Relaxed structures from a DFT study of B on Al's site next to O on N's site in AlN (P63mc)

They can include metastable forms, forms that only their symmetry keeps from distorting, and reference structures, such as a clean host or a free molecule. Many lattices were held, and may come from another functional. Learned potentials proposed many of the starting structures, and made any amorphous part.

A supercell with the defect (35 Al, 1 B, 35 N and 1 O atoms, charge +1), relaxed in r2SCAN:
72
Lattice="-7.7678 -2.6908 -4.9789 7.7678 2.6908 -4.9789 4.6607 -8.0725 4.9789" pbc="T T T"
N -1.524 -0.87 -8.055
N 1.572 -0.891 -8.084
Al 0.024 -1.78 -7.466
N -1.575 -4.485 -5.603
N -3.107 -1.813 -5.6
N 0.028 -1.789 -5.553
N 3.144 -1.772 -5.567
N 4.669 0.901 -5.583
N 1.566 -4.463 -5.547
N 4.633 -4.465 -5.541
Al -3.143 -3.609 -5.057
Al 1.56 -6.27 -4.983
Al 4.656 -6.263 -4.968
Al -0.013 -3.589 -4.986
Al -1.543 -0.904 -4.989
Al 4.688 -0.877 -5.002
Al 6.218 1.806 -4.979
Al 3.096 -3.531 -4.941
Al 1.599 -0.932 -4.942
O 4.88 -0.766 -3.173
N -4.65 -6.27 -3.102
N -1.554 -6.294 -3.078
N 1.564 -6.261 -3.08
N 7.77 -6.269 -3.078
N 4.653 -6.221 -3.062
N -3.133 -3.601 -3.144
N -0.03 -3.604 -3.088
N 6.199 -3.556 -3.087
N -1.534 -0.906 -3.088
N 7.794 -0.886 -3.072
N 3.042 -3.369 -2.97
N 1.712 -1.063 -2.971
Al -3.105 -7.192 -2.482
Al 0.006 -7.183 -2.494
Al 3.117 -7.152 -2.479
Al 6.212 -7.165 -2.484
Al -4.657 -4.483 -2.488
Al -1.58 -4.499 -2.508
Al 1.508 -4.485 -2.474
Al 7.765 -4.473 -2.49
Al 4.646 -4.417 -2.46
Al -3.108 -1.801 -2.512
Al -0.02 -1.833 -2.476
Al 6.254 -1.781 -2.506
Al 9.341 -1.788 -2.481
Al 4.699 0.931 -2.505
B 2.696 -2.033 -2.302
N 3.037 -1.837 -0.82
N -1.554 -9.864 -0.578
N -0.002 -7.182 -0.592
N 3.107 -7.179 -0.581
N 6.221 -7.206 -0.562
N -1.554 -4.483 -0.6
N 1.54 -4.496 -0.588
N 4.66 -4.491 -0.577
N 7.767 -4.479 -0.589
N 10.879 -4.479 -0.586
N -0.012 -1.801 -0.589
Al 0.003 -8.97 0
Al -1.557 -6.277 -0.01
Al 1.552 -6.288 0.009
Al 4.669 -6.295 0.012
Al 7.773 -6.279 -0.012
Al -0.001 -3.591 0.008
Al 3.098 -3.615 -0.022
Al 6.212 -3.591 0.002
Al 1.531 -0.891 -0.024
N 1.562 -6.275 1.91
N 4.699 -6.322 1.917
N 7.792 -6.306 1.891
Al 3.116 -7.184 2.495
Al 6.266 -7.222 2.518

A supercell with the defect (35 Al, 1 B, 35 N and 1 O atoms, charge +1), relaxed in HSE06:
72
Lattice="-7.7678 -2.6908 -4.9789 7.7678 2.6908 -4.9789 4.6607 -8.0725 4.9789" pbc="T T T"
N -1.524 -0.869 -8.054
N 1.573 -0.891 -8.085
Al 0.025 -1.78 -7.466
N -1.576 -4.485 -5.603
N -3.108 -1.813 -5.6
N 0.028 -1.789 -5.552
N 3.144 -1.772 -5.567
N 4.669 0.901 -5.583
N 1.566 -4.463 -5.546
N 4.632 -4.464 -5.54
Al -3.144 -3.609 -5.058
Al 1.56 -6.27 -4.983
Al 4.656 -6.263 -4.968
Al -0.013 -3.589 -4.987
Al -1.543 -0.904 -4.989
Al 4.689 -0.877 -5.002
Al 6.217 1.806 -4.979
Al 3.096 -3.53 -4.94
Al 1.599 -0.933 -4.941
O 4.882 -0.765 -3.173
N -4.649 -6.27 -3.103
N -1.554 -6.294 -3.077
N 1.564 -6.26 -3.08
N 7.77 -6.269 -3.078
N 4.653 -6.22 -3.062
N -3.134 -3.601 -3.145
N -0.03 -3.604 -3.088
N 6.199 -3.556 -3.087
N -1.533 -0.906 -3.088
N 7.795 -0.886 -3.072
N 3.042 -3.364 -2.968
N 1.715 -1.066 -2.969
Al -3.106 -7.192 -2.482
Al 0.007 -7.183 -2.494
Al 3.118 -7.151 -2.479
Al 6.212 -7.165 -2.484
Al -4.657 -4.483 -2.487
Al -1.58 -4.499 -2.508
Al 1.507 -4.484 -2.474
Al 7.765 -4.473 -2.49
Al 4.645 -4.416 -2.46
Al -3.108 -1.801 -2.513
Al -0.02 -1.834 -2.476
Al 6.255 -1.781 -2.507
Al 9.342 -1.788 -2.481
Al 4.7 0.931 -2.506
B 2.694 -2.034 -2.301
N 3.035 -1.837 -0.825
N -1.554 -9.864 -0.577
N -0.002 -7.182 -0.592
N 3.107 -7.179 -0.58
N 6.221 -7.207 -0.562
N -1.554 -4.483 -0.6
N 1.54 -4.497 -0.587
N 4.66 -4.491 -0.576
N 7.766 -4.479 -0.588
N 10.879 -4.479 -0.586
N -0.012 -1.801 -0.589
Al 0.003 -8.97 0
Al -1.557 -6.277 -0.01
Al 1.552 -6.288 0.009
Al 4.669 -6.295 0.012
Al 7.773 -6.279 -0.013
Al -0.002 -3.591 0.008
Al 3.098 -3.615 -0.023
Al 6.212 -3.591 0.002
Al 1.53 -0.892 -0.025
N 1.562 -6.275 1.91
N 4.7 -6.323 1.917
N 7.792 -6.306 1.891
Al 3.116 -7.184 2.495
Al 6.267 -7.224 2.518

A supercell with the defect (35 Al, 1 B, 35 N and 1 O atoms, charge +1), relaxed in PBEsol:
72
Lattice="-7.7678 -2.6908 -4.9789 7.7678 2.6908 -4.9789 4.6607 -8.0725 4.9789" pbc="T T T"
N -1.525 -0.873 -8.054
N 1.573 -0.891 -8.084
Al 0.025 -1.78 -7.465
N -1.576 -4.486 -5.601
N -3.108 -1.813 -5.598
N 0.028 -1.789 -5.552
N 3.142 -1.773 -5.567
N 4.669 0.9 -5.581
N 1.565 -4.463 -5.546
N 4.631 -4.465 -5.54
Al -3.147 -3.612 -5.057
Al 1.56 -6.27 -4.985
Al 4.656 -6.265 -4.969
Al -0.014 -3.589 -4.988
Al -1.544 -0.905 -4.989
Al 4.685 -0.879 -5
Al 6.218 1.804 -4.98
Al 3.095 -3.532 -4.938
Al 1.598 -0.932 -4.939
O 4.861 -0.778 -3.164
N -4.65 -6.269 -3.103
N -1.554 -6.294 -3.076
N 1.565 -6.26 -3.08
N 7.771 -6.269 -3.076
N 4.653 -6.221 -3.062
N -3.134 -3.601 -3.144
N -0.028 -3.603 -3.089
N 6.198 -3.558 -3.088
N -1.533 -0.906 -3.087
N 7.792 -0.886 -3.071
N 3.047 -3.361 -2.97
N 1.722 -1.062 -2.971
Al -3.107 -7.193 -2.482
Al 0.007 -7.182 -2.495
Al 3.117 -7.153 -2.48
Al 6.212 -7.165 -2.484
Al -4.657 -4.484 -2.485
Al -1.58 -4.498 -2.508
Al 1.512 -4.481 -2.476
Al 7.764 -4.473 -2.491
Al 4.642 -4.416 -2.462
Al -3.106 -1.802 -2.512
Al -0.014 -1.831 -2.478
Al 6.251 -1.784 -2.506
Al 9.34 -1.787 -2.481
Al 4.696 0.929 -2.504
B 2.705 -2.028 -2.306
N 3.04 -1.835 -0.827
N -1.553 -9.863 -0.577
N -0.002 -7.181 -0.592
N 3.107 -7.179 -0.58
N 6.22 -7.207 -0.562
N -1.555 -4.482 -0.598
N 1.541 -4.495 -0.588
N 4.66 -4.491 -0.576
N 7.766 -4.478 -0.588
N 10.88 -4.48 -0.586
N -0.009 -1.801 -0.589
Al 0.004 -8.97 0.001
Al -1.557 -6.278 -0.012
Al 1.552 -6.286 0.008
Al 4.668 -6.294 0.012
Al 7.773 -6.278 -0.014
Al -0.001 -3.59 0.007
Al 3.099 -3.611 -0.023
Al 6.212 -3.591 0.002
Al 1.535 -0.892 -0.025
N 1.561 -6.274 1.91
N 4.7 -6.323 1.917
N 7.791 -6.305 1.89
Al 3.115 -7.184 2.494
Al 6.266 -7.225 2.516

A supercell with the defect (35 Al, 1 B, 35 N and 1 O atoms, charge +1), relaxed in RPBE:
72
Lattice="-7.7678 -2.6908 -4.9789 7.7678 2.6908 -4.9789 4.6607 -8.0725 4.9789" pbc="T T T"
N -1.526 -0.873 -8.054
N 1.573 -0.891 -8.084
Al 0.025 -1.78 -7.465
N -1.576 -4.486 -5.6
N -3.108 -1.813 -5.597
N 0.028 -1.788 -5.552
N 3.142 -1.773 -5.568
N 4.669 0.9 -5.581
N 1.566 -4.463 -5.546
N 4.631 -4.466 -5.541
Al -3.146 -3.611 -5.056
Al 1.56 -6.27 -4.985
Al 4.656 -6.265 -4.969
Al -0.014 -3.589 -4.988
Al -1.544 -0.904 -4.99
Al 4.684 -0.879 -5.002
Al 6.218 1.804 -4.98
Al 3.096 -3.532 -4.939
Al 1.598 -0.931 -4.94
O 4.851 -0.783 -3.16
N -4.65 -6.269 -3.103
N -1.554 -6.294 -3.075
N 1.565 -6.26 -3.08
N 7.77 -6.269 -3.076
N 4.653 -6.221 -3.062
N -3.133 -3.601 -3.144
N -0.028 -3.603 -3.089
N 6.199 -3.559 -3.088
N -1.532 -0.906 -3.087
N 7.791 -0.886 -3.071
N 3.05 -3.362 -2.972
N 1.722 -1.059 -2.972
Al -3.107 -7.193 -2.483
Al 0.008 -7.182 -2.495
Al 3.117 -7.153 -2.48
Al 6.212 -7.165 -2.484
Al -4.657 -4.484 -2.486
Al -1.58 -4.497 -2.508
Al 1.513 -4.481 -2.477
Al 7.764 -4.473 -2.491
Al 4.643 -4.417 -2.462
Al -3.106 -1.802 -2.512
Al -0.013 -1.83 -2.479
Al 6.251 -1.785 -2.505
Al 9.341 -1.787 -2.481
Al 4.695 0.93 -2.503
B 2.707 -2.027 -2.306
N 3.043 -1.833 -0.824
N -1.553 -9.863 -0.577
N -0.002 -7.181 -0.592
N 3.107 -7.179 -0.58
N 6.22 -7.207 -0.562
N -1.555 -4.482 -0.598
N 1.541 -4.495 -0.588
N 4.66 -4.492 -0.576
N 7.766 -4.478 -0.588
N 10.88 -4.48 -0.586
N -0.009 -1.8 -0.589
Al 0.004 -8.97 0.001
Al -1.557 -6.278 -0.012
Al 1.552 -6.286 0.008
Al 4.668 -6.294 0.011
Al 7.773 -6.278 -0.014
Al -0.001 -3.59 0.007
Al 3.1 -3.611 -0.023
Al 6.212 -3.591 0.002
Al 1.536 -0.892 -0.025
N 1.562 -6.274 1.911
N 4.7 -6.323 1.917
N 7.791 -6.304 1.89
Al 3.116 -7.184 2.494
Al 6.265 -7.224 2.515
